Relaxed surfaces of YMg2La2 (I4/mmm)

Miller indices refer to the conventional cell with roughly a = 3.9 Å, c = 21.1 Å. A slab's termination, or an adsorbate's site, needn't be the most stable one. Unless it was free, the lattice is the bulk crystal's, which may come from another functional.

A (001) slab (4 La, 4 Mg and 2 Y atoms, net moment 1 μB), relaxed in r2SCAN:
10
Lattice="3.9064 0 0 0 3.9064 0 0 0 33.6353" pbc="T T F"
La 1.953 1.953 7.964
Mg 0 0 9.913
Y 1.953 1.953 11.687
Mg 0 0 13.512
La 1.953 1.953 15.557
La 0 0 18.078
Mg 1.953 1.953 20.123
Y 0 0 21.948
Mg 1.953 1.953 23.723
La 0 0 25.671

A (105) slab (16 La, 16 Mg and 8 Y atoms, net moment 4.5 μB), relaxed in r2SCAN:
40
Lattice="3.9064 0 0 0 28.3473 0 0 0 24.4881" pbc="T T F"
La 0 10.928 7.824
La 1.953 25.117 7.827
Mg 1.953 8.04 7.856
Mg 0 22.223 7.879
Mg 1.953 2.7 8.195
Y 0 5.342 8.212
La 1.953 13.973 8.182
Mg 0 16.875 8.229
Y 1.953 19.502 8.203
La 0 28.155 8.159
La 0 8.129 10.64
La 1.953 22.299 10.659
Y 0 2.64 10.802
Mg 1.953 5.271 10.784
Y 1.953 16.825 10.837
Mg 0 19.45 10.784
La 1.953 11.314 10.915
La 0 25.471 10.914
Mg 0 14.163 11
Mg 1.953 28.321 10.976
Mg 1.953 2.702 13.488
Mg 0 16.892 13.512
La 0 5.551 13.573
La 1.953 19.742 13.574
Y 0 0.04 13.651
Mg 0 11.594 13.704
Y 1.953 14.225 13.686
Mg 1.953 25.763 13.705
La 1.953 8.737 13.848
La 0 22.913 13.829
La 0 2.892 16.306
Y 1.953 11.523 16.276
Mg 0 14.165 16.293
La 1.953 17.057 16.329
Y 0 25.711 16.285
Mg 1.953 28.337 16.259
Mg 0 8.825 16.632
Mg 1.953 22.989 16.609
La 1.953 5.938 16.664
La 0 20.095 16.661
